Relaxed structures from a DFT study of interstitial H at the coincidence interface of tetragonal MoSi2(110) with Ti(0001)

They can include metastable forms and reference structures, such as a clean host or a free molecule. Learned potentials proposed many of the starting structures, and made any amorphous part.

A periodic cell (HMo24Si48Ti36), relaxed in r2SCAN with the first 21 atoms held:
109
Lattice="9.0347 0 0 4.4959 7.8367 0 -0.3944 -0.2284 22.7739" pbc="T T T"
Ti 10.515 4.364 19.083
Ti 2.944 1.772 19.324
Ti 8.995 6.924 19.324
Ti 9.066 1.795 19.374
Ti 4.445 4.382 19.382
Ti 7.566 4.385 19.374
Ti 12.007 6.927 19.382
Ti 5.987 1.741 19.536
Ti 5.987 6.974 19.546
Si 1.507 1.673 21.552
Si 3.768 3.001 21.553
Si 8.192 3.019 21.574
Mo 10.505 4.358 21.635
Si 3.793 5.704 21.577
Si 8.194 5.726 21.552
Si 10.471 7.027 21.553
Mo 8.253 0.445 21.748
Mo 5.99 4.352 21.748
Mo 3.745 0.443 21.766
Si 5.981 1.738 21.974
Si 6.003 6.984 21.979
Si 9.789 3.939 1.082
Si 12.016 5.229 1.083
Si 3.042 0.032 1.238
Si 7.53 0.008 1.156
Si 0.748 1.326 1.157
Si 5.242 1.306 1.238
Mo 3.004 2.629 1.155
Mo 7.546 2.64 1.213
Si 5.254 3.936 1.156
Si 7.519 5.234 1.156
Mo 5.229 6.531 1.212
Mo 9.772 6.543 1.155
Mo 8.659 0.664 3.442
Si 1.888 1.985 3.421
Si 4.118 3.276 3.421
Si 8.649 3.275 3.447
Mo 6.389 4.584 3.441
Mo 10.904 4.581 3.421
Si 4.123 5.887 3.434
Si 8.662 5.89 3.421
Si 6.368 7.187 3.443
Si 10.891 7.182 3.421
Mo 4.144 0.666 3.451
Si 6.418 1.982 3.457
Si 3.03 0.018 5.688
Si 7.543 0.023 5.712
Si 0.736 1.315 5.711
Si 5.275 1.317 5.697
Mo 3.009 2.621 5.69
Mo 7.529 2.623 5.711
Si 5.281 3.929 5.708
Si 9.785 3.929 5.686
Si 2.98 5.222 5.675
Si 7.512 5.22 5.705
Mo 5.254 6.538 5.681
Mo 9.774 6.541 5.691
Mo 4.167 0.675 7.92
Mo 10.887 4.566 7.921
Si 4.154 5.9 7.893
Si 6.355 7.173 7.894
Mo 8.658 0.662 7.981
Si 1.877 1.971 7.977
Si 6.418 1.973 8.046
Si 4.141 3.268 7.966
Mo 6.395 4.575 7.972
Si 8.65 5.879 7.973
Si 10.902 7.196 7.979
Si 8.645 3.266 8.052
Si 2.997 -0.007 9.93
Si 3.034 5.226 9.937
Mo 5.255 6.528 10.139
Mo 3.013 2.633 10.156
Mo 9.779 6.535 10.158
Si 5.204 1.269 10.326
Mo 7.533 2.616 10.275
Si 5.263 3.963 10.292
Si 9.843 3.967 10.34
Si 7.562 -0.057 10.364
Si 0.813 1.249 10.365
Si 7.499 5.314 10.352
Ti 2.993 0.032 12.364
Ti 11.923 5.332 12.361
Ti 6.022 0.09 12.526
Ti 1.428 2.604 12.54
Ti 4.562 2.589 12.502
Ti 8.947 5.189 12.536
Ti -0.007 0.079 12.597
Ti 6.065 5.227 12.564
Ti 7.524 2.628 12.831
H 4.438 4.4 12.95
Ti 10.526 4.399 14.742
Ti 8.965 7.017 14.748
Ti 3.014 1.687 14.755
Ti 4.465 4.369 14.835
Ti 6.05 7.008 14.804
Ti 11.986 6.984 14.793
Ti 5.956 1.728 14.877
Ti 9.026 1.736 14.882
Ti 7.479 4.4 14.877
Ti 1.514 2.618 17.033
Ti 3.007 5.275 17.04
Ti 8.999 5.271 17.038
Ti 2.957 -0.012 17.102
Ti 6.014 0.044 17.145
Ti 4.523 2.62 17.143
Ti 0.041 -0.026 17.154
Ti 7.467 2.607 17.179
Ti 5.987 5.309 17.154

A periodic cell (HMo24Si48Ti36), relaxed in r2SCAN with the first 21 atoms held:
109
Lattice="9.0347 0 0 4.4959 7.8367 0 -0.3944 -0.2284 22.7739" pbc="T T T"
Ti 10.515 4.364 19.083
Ti 2.944 1.772 19.324
Ti 8.995 6.924 19.324
Ti 9.066 1.795 19.374
Ti 4.445 4.382 19.382
Ti 7.566 4.385 19.374
Ti 12.007 6.927 19.382
Ti 5.987 1.741 19.536
Ti 5.987 6.974 19.546
Si 1.507 1.673 21.552
Si 3.768 3.001 21.553
Si 8.192 3.019 21.574
Mo 10.505 4.358 21.635
Si 3.793 5.704 21.577
Si 8.194 5.726 21.552
Si 10.471 7.027 21.553
Mo 8.253 0.445 21.748
Mo 5.99 4.352 21.748
Mo 3.745 0.443 21.766
Si 5.981 1.738 21.974
Si 6.003 6.984 21.979
Si 9.784 3.941 1.082
Si 12.012 5.231 1.083
Si 3.038 0.033 1.238
Si 7.525 0.009 1.155
Si 5.237 1.307 1.238
Si 9.778 1.328 1.157
Mo 2.999 2.631 1.155
Mo 7.541 2.642 1.214
Si 5.25 3.937 1.155
Si 7.514 5.236 1.157
Mo 5.224 6.532 1.211
Mo 9.767 6.544 1.155
Mo 8.649 0.666 3.442
Si 1.878 1.988 3.421
Si 4.108 3.278 3.421
Si 8.639 3.278 3.446
Mo 6.379 4.586 3.442
Mo 10.894 4.584 3.421
Si 4.114 5.889 3.432
Si 8.652 5.892 3.421
Si 6.358 7.19 3.443
Si 10.881 7.184 3.421
Mo 4.135 0.669 3.451
Si 6.407 1.985 3.457
Si 3.017 0.022 5.689
Si 7.529 0.026 5.71
Si 0.722 1.318 5.709
Si 5.26 1.321 5.699
Mo 2.995 2.625 5.69
Mo 7.514 2.626 5.711
Si 5.266 3.933 5.71
Si 9.77 3.933 5.682
Si 2.967 5.226 5.673
Si 7.495 5.223 5.709
Mo 5.24 6.542 5.681
Mo 9.76 6.544 5.69
Mo 4.15 0.678 7.923
Mo 10.867 4.568 7.917
Si 4.139 5.904 7.895
Si 6.339 7.178 7.893
Mo 8.642 0.666 7.977
Si 1.862 1.974 7.973
Si 4.126 3.274 7.977
Si 8.619 3.266 8.038
Mo 6.376 4.579 7.977
Si 8.631 5.884 7.973
Si 10.886 7.202 7.977
Si 6.396 1.978 8.052
Si 2.98 -0.001 9.932
Si 2.995 5.241 9.931
Mo 5.239 6.541 10.138
Mo 2.99 2.635 10.159
Mo 9.767 6.534 10.159
Si 5.184 1.276 10.339
Mo 7.511 2.624 10.273
Si 9.796 3.948 10.279
Si 7.55 -0.046 10.364
Si 0.793 1.248 10.353
Si 5.214 3.986 10.364
Si 7.47 5.318 10.353
Ti 3.014 0.021 12.367
Ti 3.107 5.306 12.351
Ti 6.022 0.07 12.534
Ti 1.416 2.591 12.509
Ti 4.555 2.603 12.534
Ti 8.944 5.189 12.51
Ti 0.004 0.08 12.587
Ti 6.065 5.215 12.587
Ti 7.501 2.617 12.828
H 10.581 4.402 12.941
Ti 2.998 1.68 14.756
Ti 4.492 4.374 14.785
Ti 10.569 4.396 14.808
Ti 6.032 7 14.81
Ti 8.942 7.016 14.755
Ti 12.024 6.972 14.786
Ti 5.965 1.728 14.88
Ti 9.03 1.729 14.879
Ti 7.491 4.386 14.88
Ti 1.511 2.599 17.041
Ti 3.054 5.274 17.047
Ti 8.999 5.269 17.04
Ti 2.963 -0.011 17.104
Ti 6.025 0.027 17.137
Ti 4.52 2.628 17.138
Ti 0.046 -0.022 17.159
Ti 7.477 2.603 17.182
Ti 5.997 5.301 17.159

A periodic cell (HMo24Si48Ti36), relaxed in r2SCAN with the first 21 atoms held:
109
Lattice="9.0347 0 0 4.4959 7.8367 0 -0.3944 -0.2284 22.7739" pbc="T T T"
Ti 10.515 4.364 19.083
Ti 2.944 1.772 19.324
Ti 8.995 6.924 19.324
Ti 9.066 1.795 19.374
Ti 4.445 4.382 19.382
Ti 7.566 4.385 19.374
Ti 12.007 6.927 19.382
Ti 5.987 1.741 19.536
Ti 5.987 6.974 19.546
Si 1.507 1.673 21.552
Si 3.768 3.001 21.553
Si 8.192 3.019 21.574
Mo 10.505 4.358 21.635
Si 3.793 5.704 21.577
Si 8.194 5.726 21.552
Si 10.471 7.027 21.553
Mo 8.253 0.445 21.748
Mo 5.99 4.352 21.748
Mo 3.745 0.443 21.766
Si 5.981 1.738 21.974
Si 6.003 6.984 21.979
Si 9.787 3.941 1.083
Si 12.014 5.231 1.083
Si 3.04 0.033 1.238
Si 7.527 0.01 1.156
Si 5.239 1.307 1.238
Si 9.78 1.328 1.157
Mo 3.002 2.631 1.156
Mo 7.544 2.642 1.214
Si 5.252 3.938 1.156
Si 7.517 5.236 1.157
Mo 5.227 6.533 1.212
Mo 9.77 6.545 1.156
Mo 8.655 0.667 3.443
Si 1.883 1.988 3.422
Si 4.113 3.279 3.422
Si 8.644 3.279 3.447
Mo 6.384 4.587 3.443
Mo 10.9 4.585 3.423
Si 4.119 5.89 3.434
Si 8.657 5.893 3.423
Si 6.363 7.19 3.444
Si 10.886 7.185 3.422
Mo 4.14 0.669 3.453
Si 6.413 1.986 3.457
Si 3.025 0.023 5.69
Si 7.536 0.028 5.71
Si 0.73 1.32 5.71
Si 5.269 1.322 5.698
Mo 3.003 2.626 5.692
Mo 7.522 2.629 5.713
Si 5.275 3.934 5.709
Si 9.778 3.934 5.686
Si 2.974 5.226 5.677
Si 7.503 5.224 5.712
Mo 5.247 6.543 5.683
Mo 9.768 6.545 5.693
Mo 4.16 0.685 7.924
Mo 10.883 4.566 7.924
Si 4.147 5.906 7.895
Si 6.345 7.181 7.891
Mo 8.651 0.67 7.977
Si 1.869 1.976 7.975
Si 6.41 1.984 8.045
Si 4.138 3.277 7.971
Mo 6.386 4.582 7.98
Si 8.643 5.884 7.976
Si 10.894 7.204 7.977
Si 8.636 3.274 8.052
Si 2.988 -0.022 9.919
Si 3.01 5.253 9.935
Mo 5.247 6.545 10.14
Mo 3 2.622 10.166
Mo 9.774 6.543 10.158
Si 0.775 1.269 10.348
Si 5.227 1.289 10.322
Mo 7.521 2.629 10.273
Si 7.556 -0.046 10.361
Si 5.218 3.989 10.37
Si 9.841 3.968 10.352
Si 7.485 5.309 10.358
H 3.002 1.957 11.949
Ti 3.017 -0.015 12.355
Ti 3.005 5.251 12.372
Ti 6.026 0.059 12.536
Ti 8.957 5.205 12.538
Ti -0.002 0.054 12.587
Ti 4.652 2.617 12.567
Ti 10.381 2.608 12.582
Ti 6.054 5.225 12.59
Ti 7.521 2.616 12.827
Ti 10.547 4.399 14.731
Ti 3.02 1.701 14.78
Ti 4.476 4.375 14.776
Ti 12.011 6.944 14.772
Ti 6.049 7.01 14.801
Ti 8.95 7.018 14.751
Ti 5.987 1.722 14.892
Ti 9.004 1.715 14.898
Ti 7.489 4.368 14.868
Ti 1.509 2.615 17.033
Ti 3.028 5.256 17.039
Ti 9.004 5.262 17.036
Ti 2.958 -0.008 17.099
Ti 6.026 0.03 17.14
Ti 4.529 2.627 17.143
Ti 0.04 -0.034 17.155
Ti 7.472 2.607 17.193
Ti 5.993 5.301 17.153

A periodic cell (HMo24Si48Ti36), relaxed in r2SCAN with the first 21 atoms held:
109
Lattice="9.0347 0 0 4.4959 7.8367 0 -0.3944 -0.2284 22.7739" pbc="T T T"
Ti 10.515 4.364 19.083
Ti 2.944 1.772 19.324
Ti 8.995 6.924 19.324
Ti 9.066 1.795 19.374
Ti 4.445 4.382 19.382
Ti 7.566 4.385 19.374
Ti 12.007 6.927 19.382
Ti 5.987 1.741 19.536
Ti 5.987 6.974 19.546
Si 1.507 1.673 21.552
Si 3.768 3.001 21.553
Si 8.192 3.019 21.574
Mo 10.505 4.358 21.635
Si 3.793 5.704 21.577
Si 8.194 5.726 21.552
Si 10.471 7.027 21.553
Mo 8.253 0.445 21.748
Mo 5.99 4.352 21.748
Mo 3.745 0.443 21.766
Si 5.981 1.738 21.974
Si 6.003 6.984 21.979
Si 9.786 3.942 1.083
Si 12.013 5.232 1.083
Si 3.039 0.034 1.238
Si 7.527 0.01 1.156
Si 5.239 1.308 1.238
Si 9.78 1.329 1.157
Mo 3.001 2.632 1.156
Mo 7.543 2.643 1.214
Si 5.252 3.939 1.156
Si 7.516 5.237 1.157
Mo 5.226 6.534 1.212
Mo 9.769 6.545 1.156
Mo 8.654 0.669 3.443
Si 1.883 1.99 3.422
Si 4.112 3.281 3.422
Si 8.643 3.28 3.447
Mo 6.383 4.589 3.443
Mo 10.898 4.586 3.422
Si 4.118 5.892 3.433
Si 8.656 5.894 3.422
Si 6.362 7.192 3.444
Si 10.885 7.186 3.422
Mo 4.139 0.671 3.452
Si 6.412 1.988 3.457
Si 3.023 0.025 5.689
Si 7.534 0.03 5.71
Si 0.728 1.322 5.709
Si 5.267 1.325 5.699
Mo 3.002 2.628 5.691
Mo 7.521 2.631 5.713
Si 5.273 3.936 5.711
Si 9.776 3.936 5.685
Si 2.973 5.229 5.674
Si 7.502 5.226 5.712
Mo 5.246 6.545 5.682
Mo 9.766 6.548 5.692
Mo 4.159 0.683 7.922
Mo 10.876 4.573 7.92
Si 4.145 5.907 7.891
Si 6.349 7.183 7.891
Mo 8.652 0.67 7.979
Si 1.869 1.98 7.971
Si 4.135 3.278 7.975
Si 8.632 3.275 8.049
Mo 6.384 4.584 7.983
Si 8.639 5.887 7.978
Si 10.892 7.206 7.976
Si 6.405 1.984 8.053
Si 2.986 0.006 9.928
Si 3.009 5.253 9.928
Mo 5.243 6.547 10.141
Mo 3 2.639 10.157
Mo 9.773 6.543 10.159
Si 7.549 -0.036 10.348
Si 0.8 1.261 10.336
Si 5.194 1.28 10.343
Mo 7.522 2.625 10.276
Si 9.829 3.975 10.329
Si 5.221 3.99 10.375
Si 7.484 5.32 10.371
Ti 3.041 -0.002 12.36
Ti 2.999 5.249 12.362
Ti 6.034 0.073 12.537
Ti 1.493 2.618 12.501
Ti 4.52 2.599 12.537
Ti 8.969 5.197 12.541
Ti 0.02 0.01 12.551
Ti 6.037 5.252 12.599
Ti 7.426 2.692 12.825
H 8.996 1.774 13.103
Ti 10.576 4.39 14.727
Ti 3.011 1.687 14.766
Ti 4.471 4.359 14.768
Ti 12.025 6.932 14.77
Ti 6.037 7.007 14.817
Ti 8.956 7.017 14.757
Ti 5.95 1.745 14.883
Ti 7.471 4.391 14.884
Ti 8.989 1.729 14.95
Ti 1.524 2.618 17.03
Ti 9.013 5.248 17.029
Ti 3.031 5.258 17.037
Ti 2.957 -0.014 17.105
Ti 6.041 0.036 17.133
Ti 4.524 2.62 17.145
Ti 0.043 -0.044 17.155
Ti 7.455 2.613 17.192
Ti 5.99 5.3 17.157

A periodic cell (HMo24Si48Ti36), relaxed in r2SCAN with the first 21 atoms held:
109
Lattice="9.0347 0 0 4.4959 7.8367 0 -0.3944 -0.2284 22.7739" pbc="T T T"
Ti 10.515 4.364 19.083
Ti 2.944 1.772 19.324
Ti 8.995 6.924 19.324
Ti 9.066 1.795 19.374
Ti 4.445 4.382 19.382
Ti 7.566 4.385 19.374
Ti 12.007 6.927 19.382
Ti 5.987 1.741 19.536
Ti 5.987 6.974 19.546
Si 1.507 1.673 21.552
Si 3.768 3.001 21.553
Si 8.192 3.019 21.574
Mo 10.505 4.358 21.635
Si 3.793 5.704 21.577
Si 8.194 5.726 21.552
Si 10.471 7.027 21.553
Mo 8.253 0.445 21.748
Mo 5.99 4.352 21.748
Mo 3.745 0.443 21.766
Si 5.981 1.738 21.974
Si 6.003 6.984 21.979
Si 9.787 3.942 1.082
Si 12.014 5.232 1.083
Si 3.04 0.034 1.238
Si 7.528 0.01 1.156
Si 5.24 1.308 1.238
Si 9.781 1.329 1.157
Mo 3.002 2.632 1.157
Mo 7.544 2.643 1.214
Si 5.252 3.938 1.156
Si 7.517 5.237 1.157
Mo 5.227 6.533 1.212
Mo 9.77 6.545 1.156
Mo 8.655 0.668 3.443
Si 1.884 1.99 3.422
Si 4.114 3.28 3.422
Si 8.645 3.28 3.447
Mo 6.385 4.588 3.443
Mo 10.9 4.586 3.422
Si 4.12 5.892 3.434
Si 8.658 5.894 3.422
Si 6.364 7.192 3.443
Si 10.886 7.186 3.422
Mo 4.141 0.671 3.452
Si 6.414 1.987 3.457
Si 3.026 0.025 5.688
Si 7.537 0.03 5.71
Si 0.731 1.322 5.711
Si 5.27 1.325 5.698
Mo 3.004 2.627 5.693
Mo 7.524 2.63 5.712
Si 5.276 3.935 5.71
Si 9.78 3.936 5.685
Si 2.975 5.228 5.674
Si 7.505 5.225 5.711
Mo 5.249 6.545 5.683
Mo 9.768 6.547 5.692
Mo 4.164 0.683 7.922
Mo 10.883 4.574 7.921
Si 4.147 5.906 7.887
Si 6.349 7.181 7.895
Mo 8.654 0.669 7.98
Si 1.872 1.98 7.974
Si 4.138 3.278 7.978
Si 8.637 3.274 8.049
Mo 6.386 4.585 7.98
Si 8.644 5.886 7.974
Si 10.898 7.207 7.978
Si 6.41 1.984 8.05
Si 3.003 0.009 9.925
Si 3.013 5.249 9.934
Mo 5.263 6.552 10.146
Mo 3.004 2.637 10.158
Mo 9.777 6.541 10.157
Si 0.783 1.286 10.343
Si 5.203 1.285 10.332
Mo 7.524 2.629 10.275
Si 9.84 3.971 10.339
Si 7.5 5.286 10.342
Si 7.559 -0.046 10.371
Si 5.222 3.991 10.37
H 5.817 6.874 11.948
Ti 3.032 0.031 12.36
Ti 3.003 5.245 12.372
Ti 6.009 0.059 12.53
Ti 1.434 2.609 12.54
Ti 4.54 2.596 12.529
Ti 8.97 5.196 12.54
Ti -0.055 0.14 12.62
Ti 6.088 5.133 12.62
Ti 7.513 2.624 12.831
Ti 10.564 4.392 14.726
Ti 3.002 1.681 14.753
Ti 4.471 4.351 14.777
Ti 6.017 6.991 14.833
Ti 8.945 7.018 14.752
Ti 11.994 6.964 14.778
Ti 5.966 1.729 14.868
Ti 9.021 1.746 14.896
Ti 7.502 4.37 14.896
Ti 1.51 2.615 17.035
Ti 3.031 5.261 17.036
Ti 9.013 5.261 17.035
Ti 2.949 -0.019 17.101
Ti 6.02 0.034 17.141
Ti 4.523 2.62 17.141
Ti 0.042 -0.031 17.157
Ti 7.465 2.596 17.191
Ti 5.987 5.302 17.157

A periodic cell (HMo24Si48Ti36), relaxed in r2SCAN with the first 21 atoms held:
109
Lattice="9.0347 0 0 4.4959 7.8367 0 -0.3944 -0.2284 22.7739" pbc="T T T"
Ti 10.515 4.364 19.083
Ti 2.944 1.772 19.324
Ti 8.995 6.924 19.324
Ti 9.066 1.795 19.374
Ti 4.445 4.382 19.382
Ti 7.566 4.385 19.374
Ti 12.007 6.927 19.382
Ti 5.987 1.741 19.536
Ti 5.987 6.974 19.546
Si 1.507 1.673 21.552
Si 3.768 3.001 21.553
Si 8.192 3.019 21.574
Mo 10.505 4.358 21.635
Si 3.793 5.704 21.577
Si 8.194 5.726 21.552
Si 10.471 7.027 21.553
Mo 8.253 0.445 21.748
Mo 5.99 4.352 21.748
Mo 3.745 0.443 21.766
Si 5.981 1.738 21.974
Si 6.003 6.984 21.979
Si 9.786 3.942 1.082
Si 12.013 5.232 1.083
Si 3.039 0.034 1.238
Si 7.527 0.01 1.155
Si 5.239 1.308 1.238
Si 9.78 1.329 1.156
Mo 3.001 2.631 1.155
Mo 7.543 2.643 1.213
Si 5.252 3.938 1.155
Si 7.516 5.237 1.156
Mo 5.226 6.533 1.211
Mo 9.769 6.545 1.155
Mo 8.654 0.668 3.441
Si 1.883 1.99 3.421
Si 4.112 3.28 3.421
Si 8.643 3.28 3.446
Mo 6.383 4.588 3.441
Mo 10.899 4.586 3.419
Si 4.118 5.891 3.432
Si 8.656 5.894 3.421
Si 6.362 7.192 3.442
Si 10.885 7.186 3.421
Mo 4.139 0.671 3.45
Si 6.412 1.987 3.456
Si 3.023 0.024 5.687
Si 7.535 0.03 5.709
Si 0.728 1.322 5.708
Si 5.267 1.324 5.697
Mo 3.002 2.628 5.688
Mo 7.521 2.63 5.71
Si 5.273 3.936 5.709
Si 9.776 3.936 5.684
Si 2.972 5.228 5.673
Si 7.502 5.226 5.708
Mo 5.246 6.545 5.68
Mo 9.766 6.547 5.688
Mo 4.159 0.683 7.919
Mo 10.876 4.573 7.917
Si 4.147 5.909 7.89
Si 6.345 7.182 7.891
Mo 8.649 0.672 7.977
Si 1.867 1.98 7.972
Si 6.407 1.985 8.046
Si 4.134 3.278 7.972
Mo 6.384 4.583 7.977
Si 8.639 5.886 7.972
Si 10.894 7.206 7.972
Si 8.634 3.275 8.051
Si 2.985 0.002 9.923
Si 3.012 5.251 9.925
Mo 5.249 6.546 10.135
Mo 2.998 2.64 10.156
Mo 9.775 6.538 10.156
Si 5.188 1.278 10.317
Mo 7.522 2.63 10.276
Si 9.835 3.97 10.343
Si 7.562 -0.04 10.352
Si 0.799 1.26 10.364
Si 5.226 3.994 10.352
Si 7.484 5.317 10.364
Ti 2.992 0.006 12.353
Ti 3.024 5.257 12.359
Ti 6.005 0.012 12.497
Ti 1.466 2.597 12.539
Ti 4.496 2.618 12.496
Ti 8.976 5.231 12.539
Ti -0.008 0.073 12.591
Ti 6.052 5.208 12.591
Ti 7.597 2.673 12.828
H 6.034 1.768 13.079
Ti 10.561 4.391 14.707
Ti 3.009 1.69 14.767
Ti 4.458 4.367 14.777
Ti 12.001 6.945 14.776
Ti 6.042 7.006 14.799
Ti 8.956 7.02 14.768
Ti 5.98 1.737 14.931
Ti 9.043 1.746 14.886
Ti 7.512 4.39 14.885
Ti 1.508 2.622 17.035
Ti 3.02 5.256 17.034
Ti 9.018 5.254 17.035
Ti 0.039 -0.029 17.148
Ti 2.951 -0.017 17.103
Ti 6.025 0.036 17.143
Ti 4.527 2.622 17.143
Ti 5.987 5.3 17.148
Ti 7.466 2.598 17.189

A periodic cell (HMo24Si48Ti36), relaxed in r2SCAN with the first 21 atoms held:
109
Lattice="9.0347 0 0 4.4959 7.8367 0 -0.3944 -0.2284 22.7739" pbc="T T T"
Ti 10.515 4.364 19.083
Ti 2.944 1.772 19.324
Ti 8.995 6.924 19.324
Ti 9.066 1.795 19.374
Ti 4.445 4.382 19.382
Ti 7.566 4.385 19.374
Ti 12.007 6.927 19.382
Ti 5.987 1.741 19.536
Ti 5.987 6.974 19.546
Si 1.507 1.673 21.552
Si 3.768 3.001 21.553
Si 8.192 3.019 21.574
Mo 10.505 4.358 21.635
Si 3.793 5.704 21.577
Si 8.194 5.726 21.552
Si 10.471 7.027 21.553
Mo 8.253 0.445 21.748
Mo 5.99 4.352 21.748
Mo 3.745 0.443 21.766
Si 5.981 1.738 21.974
Si 6.003 6.984 21.979
Si 9.787 3.941 1.082
Si 12.014 5.231 1.083
Si 3.04 0.033 1.238
Si 7.528 0.009 1.155
Si 5.24 1.307 1.238
Si 9.781 1.328 1.157
Mo 3.002 2.631 1.156
Mo 7.544 2.642 1.214
Si 5.252 3.937 1.156
Si 7.517 5.236 1.156
Mo 5.227 6.532 1.212
Mo 9.77 6.544 1.156
Mo 8.655 0.666 3.442
Si 1.884 1.988 3.421
Si 4.114 3.278 3.422
Si 8.644 3.278 3.446
Mo 6.385 4.586 3.442
Mo 10.9 4.584 3.422
Si 4.119 5.889 3.433
Si 8.658 5.892 3.421
Si 6.364 7.19 3.443
Si 10.886 7.184 3.42
Mo 4.14 0.669 3.452
Si 6.413 1.985 3.456
Si 3.025 0.022 5.69
Si 7.537 0.027 5.709
Si 0.731 1.319 5.709
Si 5.269 1.321 5.698
Mo 3.004 2.625 5.693
Mo 7.523 2.626 5.712
Si 5.275 3.933 5.712
Si 9.779 3.932 5.684
Si 2.974 5.225 5.675
Si 7.503 5.222 5.707
Mo 5.248 6.542 5.682
Mo 9.768 6.544 5.69
Mo 4.165 0.671 7.924
Mo 10.875 4.574 7.923
Si 4.15 5.906 7.89
Si 6.35 7.178 7.895
Mo 8.653 0.667 7.977
Si 1.872 1.976 7.976
Si 4.137 3.271 7.975
Si 8.633 3.269 8.044
Mo 6.387 4.579 7.979
Si 8.638 5.881 7.965
Si 10.897 7.203 7.97
Si 6.407 1.98 8.052
Si 2.991 -0.002 9.931
Si 3.041 5.227 9.923
Mo 5.252 6.539 10.138
Mo 3.003 2.635 10.156
Mo 9.788 6.535 10.168
Si 7.569 -0.018 10.339
Mo 7.524 2.622 10.272
Si 9.815 3.94 10.315
Si 0.809 1.254 10.358
Si 5.194 1.282 10.35
Si 5.233 3.98 10.365
Si 7.487 5.312 10.374
H 10.332 6.219 11.878
Ti 2.979 0.046 12.365
Ti 3.015 5.244 12.365
Ti 1.427 2.599 12.533
Ti 4.542 2.612 12.547
Ti 0.002 0.076 12.586
Ti 6.062 0.146 12.566
Ti 8.922 5.141 12.57
Ti 6.038 5.232 12.597
Ti 7.492 2.647 12.832
Ti 10.555 4.38 14.73
Ti 2.99 1.696 14.759
Ti 4.454 4.382 14.775
Ti 6.032 7.019 14.81
Ti 8.94 7.036 14.755
Ti 12.012 6.964 14.78
Ti 9.01 1.742 14.872
Ti 5.954 1.755 14.896
Ti 7.458 4.383 14.899
Ti 1.501 2.611 17.038
Ti 3.025 5.264 17.038
Ti 9.008 5.271 17.033
Ti 2.962 -0.012 17.105
Ti 6.017 0.036 17.144
Ti 4.518 2.633 17.144
Ti 0.038 -0.019 17.155
Ti 7.473 2.601 17.193
Ti 5.98 5.305 17.158

A periodic cell (HMo24Si48Ti36), relaxed in r2SCAN with the first 21 atoms held:
109
Lattice="9.0347 0 0 4.4959 7.8367 0 -0.3944 -0.2284 22.7739" pbc="T T T"
Ti 10.515 4.364 19.083
Ti 2.944 1.772 19.324
Ti 8.995 6.924 19.324
Ti 9.066 1.795 19.374
Ti 4.445 4.382 19.382
Ti 7.566 4.385 19.374
Ti 12.007 6.927 19.382
Ti 5.987 1.741 19.536
Ti 5.987 6.974 19.546
Si 1.507 1.673 21.552
Si 3.768 3.001 21.553
Si 8.192 3.019 21.574
Mo 10.505 4.358 21.635
Si 3.793 5.704 21.577
Si 8.194 5.726 21.552
Si 10.471 7.027 21.553
Mo 8.253 0.445 21.748
Mo 5.99 4.352 21.748
Mo 3.745 0.443 21.766
Si 5.981 1.738 21.974
Si 6.003 6.984 21.979
Si 9.786 3.941 1.082
Si 12.012 5.231 1.082
Si 3.039 0.033 1.238
Si 7.526 0.009 1.155
Si 5.238 1.307 1.238
Si 9.779 1.328 1.156
Mo 3 2.631 1.156
Mo 7.542 2.642 1.214
Si 5.251 3.937 1.155
Si 7.516 5.236 1.156
Mo 5.225 6.532 1.212
Mo 9.768 6.544 1.156
Mo 8.652 0.666 3.443
Si 1.881 1.988 3.421
Si 4.111 3.278 3.421
Si 8.642 3.278 3.446
Mo 6.381 4.586 3.443
Mo 10.897 4.584 3.422
Si 4.116 5.889 3.432
Si 8.655 5.892 3.421
Si 6.36 7.19 3.442
Si 10.883 7.184 3.421
Mo 4.138 0.669 3.452
Si 6.41 1.986 3.456
Si 3.022 0.022 5.684
Si 7.532 0.027 5.71
Si 0.726 1.32 5.708
Si 5.264 1.322 5.697
Mo 2.999 2.625 5.692
Mo 7.518 2.627 5.713
Si 5.27 3.933 5.71
Si 9.774 3.933 5.684
Si 2.97 5.225 5.674
Si 7.501 5.222 5.708
Mo 5.243 6.542 5.681
Mo 9.763 6.545 5.692
Mo 4.153 0.678 7.923
Mo 10.873 4.569 7.919
Si 4.142 5.904 7.892
Si 6.35 7.183 7.878
Mo 8.649 0.664 7.979
Si 1.863 1.976 7.977
Si 6.403 1.981 8.046
Si 4.129 3.273 7.974
Mo 6.379 4.584 7.979
Si 8.636 5.882 7.977
Si 10.888 7.202 7.974
Si 8.629 3.27 8.051
Si 2.98 -0.003 9.928
Si 2.991 5.237 9.931
Mo 5.229 6.533 10.145
Mo 2.995 2.631 10.157
Mo 9.767 6.538 10.156
Si 7.533 -0.012 10.333
Si 5.182 1.274 10.336
Mo 7.513 2.623 10.274
Si 5.238 3.954 10.334
Si 9.823 3.962 10.341
Si 0.798 1.258 10.374
Si 7.482 5.314 10.374
H 4.725 6.246 11.875
Ti 3.052 0.045 12.362
Ti 2.996 5.245 12.372
Ti 6.018 0.07 12.529
Ti 4.55 2.602 12.528
Ti -0.037 0.142 12.617
Ti 1.443 2.61 12.55
Ti 6.096 5.154 12.618
Ti 8.974 5.208 12.55
Ti 7.531 2.64 12.835
Ti 10.573 4.4 14.732
Ti 3.018 1.692 14.76
Ti 4.477 4.355 14.779
Ti 6.046 7.012 14.807
Ti 8.96 7.03 14.759
Ti 11.997 6.97 14.78
Ti 5.975 1.737 14.87
Ti 9.029 1.754 14.901
Ti 7.51 4.379 14.902
Ti 1.515 2.618 17.037
Ti 3.033 5.264 17.037
Ti 9.018 5.265 17.036
Ti 2.953 -0.015 17.105
Ti 6.026 0.04 17.142
Ti 4.529 2.625 17.142
Ti 0.046 -0.028 17.158
Ti 7.47 2.602 17.193
Ti 5.99 5.307 17.158
